Relaxed crystal structures

SnNbS2 (P63/mmc), relaxed in PBE:
{"group": "P6_3/mmc", "cell": {"a": 3.354, "c": 17.587}, "sites": [["Sn", "2a", 0, 0, 0], ["Nb", "2c", "1/3", "2/3", 0.25], ["S", "4e", 0, 0, 0.1616]]}

Co3Sn2S2 (R-3m), relaxed in PBE:
{"group": "R-3m", "cell": {"a": 5.391, "c": 13.165}, "sites": [["Co", "9d", 0.5, 0, 0.5], ["Sn", "3a", 0, 0, 0], ["Sn", "3b", 0, 0, 0.5], ["S", "6c", 0, 0, 0.2804]]}

CuTiSnS4 (Imma), relaxed in PBE:
{"group": "Imma", "cell": {"a": 7.423, "b": 7.157, "c": 10.52}, "sites": [["Cu", "4e", 0, 0.25, 0.1207], ["Ti", "4b", 0, 0, 0.5], ["Sn", "4d", 0.25, 0.25, 0.75], ["S", "8h", 0, 0.0098, 0.2685], ["S", "8i", 0.2655, 0.25, 0.0003]]}

Li2SnS3 (C2/m), relaxed in PBE:
{"group": "C2/m", "cell": {"a": 6.467, "b": 11.198, "c": 6.531, "beta": 109.14}, "sites": [["Sn", "4g", 0, 0.166, 0], ["Li", "2b", 0, 0.5, 0], ["Li", "2c", 0, 0, 0.5], ["Li", "4h", 0, 0.325, 0.5], ["S", "4i", 0.2296, 0, 0.244], ["S", "8j", 0.2525, 0.3259, 0.2396]]}

Sc5SnS4 (R-3m), relaxed in PBE:
{"group": "R-3m", "cell": {"a": 3.659, "c": 49.379}, "sites": [["Sn", "3a", 0, 0, 0], ["Sc", "6c", 0, 0, 0.2883], ["Sc", "6c", 0, 0, 0.1046], ["Sc", "3b", 0, 0, 0.5], ["S", "6c", 0, 0, 0.4074], ["S", "6c", 0, 0, 0.1975]]}

Sc5SnS4 (R-3m), no spin, relaxed in PBE:
{"group": "R-3m", "cell": {"a": 3.586, "c": 51.962}, "sites": [["Sn", "3a", 0, 0, 0], ["Sc", "6c", 0, 0, 0.3762], ["Sc", "6c", 0, 0, 0.4379], ["Sc", "3b", 0, 0, 0.5], ["S", "6c", 0, 0, 0.2599], ["S", "6c", 0, 0, 0.1356]]}

Ti5SnS4 (R-3m), relaxed in PBE:
{"group": "R-3m", "cell": {"a": 3.249, "c": 52.389}, "sites": [["Sn", "3a", 0, 0, 0], ["Ti", "6c", 0, 0, 0.3776], ["Ti", "6c", 0, 0, 0.4382], ["Ti", "3b", 0, 0, 0.5], ["S", "6c", 0, 0, 0.2598], ["S", "6c", 0, 0, 0.1357]]}

Ti5SnS4 (P-6m2), no spin, relaxed in PBE:
{"group": "P-6m2", "cell": {"a": 3.253, "c": 17.358}, "sites": [["Sn", "1a", 0, 0, 0], ["Ti", "2h", "1/3", "2/3", 0.1301], ["Ti", "2h", "1/3", "2/3", 0.314], ["Ti", "1d", "1/3", "2/3", 0.5], ["S", "2i", "2/3", "1/3", 0.2198], ["S", "2i", "2/3", "1/3", 0.4069]]}

Ti5SnS4 (P-6m2), relaxed in PBE:
{"group": "P-6m2", "cell": {"a": 3.253, "c": 17.358}, "sites": [["Sn", "1a", 0, 0, 0], ["Ti", "2h", "1/3", "2/3", 0.1301], ["Ti", "2h", "1/3", "2/3", 0.314], ["Ti", "1d", "1/3", "2/3", 0.5], ["S", "2i", "2/3", "1/3", 0.2198], ["S", "2i", "2/3", "1/3", 0.4069]]}

Ti3SnV2S4 (P-6m2), relaxed in PBE:
{"group": "P-6m2", "cell": {"a": 3.252, "c": 16.924}, "sites": [["Sn", "1a", 0, 0, 0], ["V", "2h", "1/3", "2/3", 0.1277], ["Ti", "2h", "1/3", "2/3", 0.309], ["Ti", "1d", "1/3", "2/3", 0.5], ["S", "2i", "2/3", "1/3", 0.2134], ["S", "2i", "2/3", "1/3", 0.4047]]}

Ti3SnV2S4 (P-6m2), no spin, relaxed in PBE:
{"group": "P-6m2", "cell": {"a": 3.227, "c": 16.932}, "sites": [["Sn", "1a", 0, 0, 0], ["V", "2h", "1/3", "2/3", 0.1267], ["Ti", "2h", "1/3", "2/3", 0.308], ["Ti", "1d", "1/3", "2/3", 0.5], ["S", "2i", "2/3", "1/3", 0.2112], ["S", "2i", "2/3", "1/3", 0.4041]]}

SnNb3S6 (P6322), relaxed in PBE:
{"group": "P6_322", "cell": {"a": 5.838, "c": 14.608}, "sites": [["Sn", "2c", "1/3", "2/3", 0.25], ["Nb", "2a", 0, 0, 0], ["Nb", "4f", "1/3", "2/3", 0.999], ["S", "12i", 0.3326, 0, 0.1064]]}

Ti5SnBS3 (P63mc), relaxed in PBE:
{"group": "P6_3mc", "cell": {"a": 3.262, "c": 33.21}, "sites": [["Sn", "2a", 0, 0, 0], ["B", "2a", 0, 0, 0.2012], ["Ti", "2b", "1/3", "2/3", 0.0678], ["Ti", "2b", "1/3", "2/3", 0.1652], ["Ti", "2b", "1/3", "2/3", 0.7372], ["Ti", "2b", "1/3", "2/3", 0.8358], ["Ti", "2b", "1/3", "2/3", 0.932], ["S", "2b", "1/3", "2/3", 0.6137], ["S", "2b", "1/3", "2/3", 0.2884], ["S", "2b", "1/3", "2/3", 0.3853]]}

Ti9Sn2B2S6 (P-6m2), relaxed in PBE:
{"group": "P-6m2", "cell": {"a": 3.211, "c": 31.617}, "sites": [["B", "1a", 0, 0, 0], ["B", "1e", "2/3", "1/3", 0], ["Sn", "2g", 0, 0, 0.1203], ["Ti", "2h", "1/3", "2/3", 0.0476], ["Ti", "2h", "1/3", "2/3", 0.1925], ["Ti", "2h", "1/3", "2/3", 0.2943], ["Ti", "2h", "1/3", "2/3", 0.3972], ["Ti", "1d", "1/3", "2/3", 0.5], ["S", "2i", "2/3", "1/3", 0.2422], ["S", "2i", "2/3", "1/3", 0.3456], ["S", "2i", "2/3", "1/3", 0.4486]]}

Ti9Sn2B4S5 (P3m1), no spin, relaxed in PBE:
{"group": "P3m1", "cell": {"a": 3.177, "c": 31.689}, "sites": [["Sn", "1a", 0, 0, 0], ["Sn", "1a", 0, 0, 0.2414], ["B", "1a", 0, 0, 0.1207], ["B", "1c", "2/3", "1/3", 0.1208], ["B", "1a", 0, 0, 0.3624], ["B", "1c", "2/3", "1/3", 0.3612], ["Ti", "1b", "1/3", "2/3", 0.073], ["Ti", "1b", "1/3", "2/3", 0.1685], ["Ti", "1b", "1/3", "2/3", 0.3147], ["Ti", "1b", "1/3", "2/3", 0.4107], ["Ti", "1b", "1/3", "2/3", 0.5154], ["Ti", "1b", "1/3", "2/3", 0.6186], ["Ti", "1b", "1/3", "2/3", 0.7219], ["Ti", "1b", "1/3", "2/3", 0.8253], ["Ti", "1b", "1/3", "2/3", 0.9277], ["S", "1c", "2/3", "1/3", 0.4642], ["S", "1c", "2/3", "1/3", 0.5671], ["S", "1c", "2/3", "1/3", 0.6704], ["S", "1c", "2/3", "1/3", 0.7737], ["S", "1c", "2/3", "1/3", 0.8776]]}

Ti9Sn2B4S5 (P3m1), relaxed in PBE:
{"group": "P3m1", "cell": {"a": 3.177, "c": 31.689}, "sites": [["Sn", "1a", 0, 0, 0], ["Sn", "1a", 0, 0, 0.2414], ["B", "1a", 0, 0, 0.1207], ["B", "1c", "2/3", "1/3", 0.1208], ["B", "1a", 0, 0, 0.3624], ["B", "1c", "2/3", "1/3", 0.3612], ["Ti", "1b", "1/3", "2/3", 0.073], ["Ti", "1b", "1/3", "2/3", 0.1685], ["Ti", "1b", "1/3", "2/3", 0.3147], ["Ti", "1b", "1/3", "2/3", 0.4107], ["Ti", "1b", "1/3", "2/3", 0.5154], ["Ti", "1b", "1/3", "2/3", 0.6186], ["Ti", "1b", "1/3", "2/3", 0.7219], ["Ti", "1b", "1/3", "2/3", 0.8253], ["Ti", "1b", "1/3", "2/3", 0.9277], ["S", "1c", "2/3", "1/3", 0.4642], ["S", "1c", "2/3", "1/3", 0.5671], ["S", "1c", "2/3", "1/3", 0.6704], ["S", "1c", "2/3", "1/3", 0.7737], ["S", "1c", "2/3", "1/3", 0.8776]]}
